Relaxed structures: P63/mmc Hf(10-10) on P-3m1 Ti2O(0001)

5 cells of Hf(10-10) on 10 of Ti2O(0001), with [2-42-3] along [5-4-10]; the film is strained by −1.5% and −4.4% in the plane and +2.6% along its normal. The learned potential PET-MAD placed the film on the substrate, for up to three pairs of terminations. DFT then relaxed up to 6 Å on each side of the interface, with the rest of the substrate held and the rest of the film rigid, and the same atoms of each slab alone.

The interface (Hf50O30Ti60), relaxed in r2SCAN+rVV10:
140
Lattice="-1.4741 7.6595 0 -8.8444 -5.1063 0 0 0 40.32" pbc="T T F"
O -7.372 -2.55 6.559
O -4.423 -2.55 6.559
O -8.846 0.003 6.559
O -5.898 0.003 6.559
O -2.949 0.003 6.559
O -0.001 0.003 6.559
O -7.372 2.556 6.559
O -4.424 2.556 6.559
O -1.475 2.556 6.559
O -2.949 5.109 6.559
Ti -8.845 -3.401 7.445
Ti -5.897 -3.401 7.445
Ti -7.371 -0.848 7.445
Ti -4.423 -0.848 7.445
Ti -1.475 -0.848 7.445
Ti -8.845 1.705 7.445
Ti -5.897 1.705 7.445
Ti -2.949 1.705 7.445
Ti -4.423 4.258 7.445
Ti -1.475 4.258 7.445
Ti -8.844 -1.703 9.794
Ti -5.896 -1.703 9.794
Ti -7.37 0.85 9.794
Ti -4.422 0.85 9.794
Ti -1.474 0.85 9.794
Ti -8.844 3.403 9.794
Ti -5.896 3.403 9.794
Ti -2.948 3.403 9.794
Ti -4.422 5.956 9.794
Ti -1.474 5.956 9.794
O -7.37 -2.553 11.057
O -4.422 -2.553 11.057
O -8.844 0 11.057
O -5.896 0 11.057
O -2.948 0 11.057
O 0 0 11.057
O -7.37 2.553 11.057
O -4.422 2.553 11.057
O -1.474 2.553 11.057
O -2.948 5.106 11.057
Ti -8.844 -3.404 12.354
Ti -5.896 -3.404 12.354
Ti -7.37 -0.851 12.354
Ti -4.422 -0.851 12.354
Ti -1.474 -0.851 12.354
Ti -8.844 1.702 12.354
Ti -5.896 1.702 12.354
Ti -2.948 1.702 12.354
Ti -4.422 4.255 12.354
Ti -1.474 4.255 12.354
Ti -8.845 -1.699 14.571
Ti -5.89 -1.701 14.564
Ti -2.939 -1.694 14.579
Ti -7.37 0.856 14.571
Ti -4.417 0.861 14.57
Ti -1.468 0.855 14.575
Ti -8.84 3.396 14.573
Ti -5.891 3.409 14.573
Ti -2.947 3.42 14.577
Ti -1.471 5.965 14.585
O -7.373 -2.574 15.835
O -5.898 0.01 15.837
O -4.42 -2.531 15.854
O -8.855 0.019 15.88
O -2.934 0.002 15.863
O -10.293 2.546 15.893
O -7.386 2.521 15.868
O -4.422 2.605 15.863
O -1.479 2.565 15.858
O -2.96 5.114 15.896
Ti -7.364 -0.894 17.105
Ti -5.87 1.712 17.147
Ti -2.982 1.711 17.123
Ti -7.369 4.221 17.11
Ti -8.834 -3.376 17.159
Ti -4.431 -0.793 17.169
Ti -4.496 4.328 17.24
Ti -1.468 4.259 17.203
Ti -2.922 6.815 17.207
Ti -8.824 1.676 17.287
Ti -5.79 -1.886 19.209
Ti -7.103 0.608 19.256
Ti -1.519 1.045 19.282
Ti -3.064 3.47 19.251
Ti -7.488 -4.185 19.503
Ti -8.864 -1.587 19.471
Ti -2.953 -1.405 19.462
Ti -6.145 3.193 19.516
Ti -4.404 0.961 19.613
Ti -1.621 5.959 19.59
Hf -8.296 1.216 21.593
Hf -5.713 -0.889 21.657
Hf -2.544 2.509 21.671
Hf -4.888 4.601 21.65
Hf -0.21 0.477 21.803
Hf -8.562 -1.715 22.429
Hf -7.724 3.95 22.425
Hf -2.992 -0.239 22.504
Hf -5.443 1.875 22.475
Hf -2.112 5.32 22.551
Hf -4.606 -2.013 24.383
Hf -6.983 0.034 24.369
Hf -1.355 1.593 24.377
Hf -9.291 2.071 24.406
Hf -3.738 3.589 24.39
Hf -7.408 -2.772 25.348
Hf -4.174 0.79 25.34
Hf -6.518 2.842 25.368
Hf -0.925 4.377 25.36
Hf -3.278 6.423 25.351
Hf -5.788 -0.987 27.167
Hf -0.186 0.545 27.167
Hf -8.146 1.055 27.167
Hf -2.545 2.587 27.167
Hf -4.903 4.63 27.167
Hf -8.587 -1.753 28.212
Hf -2.986 -0.221 28.212
Hf -5.344 1.822 28.212
Hf -7.703 3.864 28.212
Hf -2.102 5.396 28.212
Hf -4.609 -2.008 29.97
Hf -6.967 0.034 29.97
Hf -1.366 1.566 29.97
Hf -9.326 2.077 29.97
Hf -3.724 3.609 29.97
Hf -7.41 -2.774 31.067
Hf -4.167 0.801 31.067
Hf -6.526 2.843 31.067
Hf -0.924 4.375 31.067
Hf -3.283 6.418 31.067
Hf -5.787 -0.982 32.805
Hf -0.186 0.55 32.805
Hf -8.146 1.061 32.805
Hf -2.544 2.593 32.805
Hf -4.903 4.636 32.805
Hf -8.586 -1.746 33.831
Hf -2.985 -0.214 33.831
Hf -5.343 1.828 33.831
Hf -7.702 3.871 33.831
Hf -2.1 5.403 33.831

The strained slab of P63/mmc Hf(10-10) alone (Hf50), relaxed in r2SCAN+rVV10:
50
Lattice="-1.4741 7.6595 0 -8.8444 -5.1063 0 0 0 25.6" pbc="T T F"
Hf -5.786 -0.956 6.709
Hf -0.185 0.576 6.709
Hf -8.144 1.087 6.709
Hf -2.543 2.618 6.709
Hf -4.902 4.661 6.709
Hf -8.588 -1.722 7.673
Hf -2.987 -0.191 7.674
Hf -5.345 1.852 7.674
Hf -7.704 3.895 7.674
Hf -2.102 5.427 7.674
Hf -4.607 -1.979 9.467
Hf -6.966 0.063 9.467
Hf -1.364 1.596 9.466
Hf -9.324 2.106 9.467
Hf -3.723 3.638 9.467
Hf -7.408 -2.745 10.506
Hf -4.165 0.83 10.506
Hf -6.524 2.872 10.506
Hf -0.922 4.404 10.506
Hf -3.281 6.447 10.506
Hf -5.786 -0.957 12.283
Hf -0.185 0.575 12.283
Hf -8.145 1.085 12.283
Hf -2.543 2.617 12.283
Hf -4.902 4.66 12.283
Hf -8.586 -1.723 13.327
Hf -2.985 -0.191 13.327
Hf -5.343 1.851 13.327
Hf -7.702 3.894 13.327
Hf -2.1 5.426 13.327
Hf -4.607 -1.978 15.086
Hf -6.966 0.064 15.086
Hf -1.364 1.596 15.086
Hf -9.324 2.107 15.086
Hf -3.723 3.639 15.086
Hf -7.409 -2.744 16.183
Hf -4.166 0.83 16.183
Hf -6.524 2.873 16.183
Hf -0.923 4.405 16.183
Hf -3.281 6.448 16.183
Hf -5.786 -0.952 17.92
Hf -0.184 0.58 17.92
Hf -8.144 1.091 17.92
Hf -2.543 2.623 17.92
Hf -4.902 4.665 17.92
Hf -8.585 -1.717 18.946
Hf -2.983 -0.185 18.946
Hf -5.342 1.858 18.946
Hf -7.7 3.9 18.946
Hf -2.099 5.432 18.946
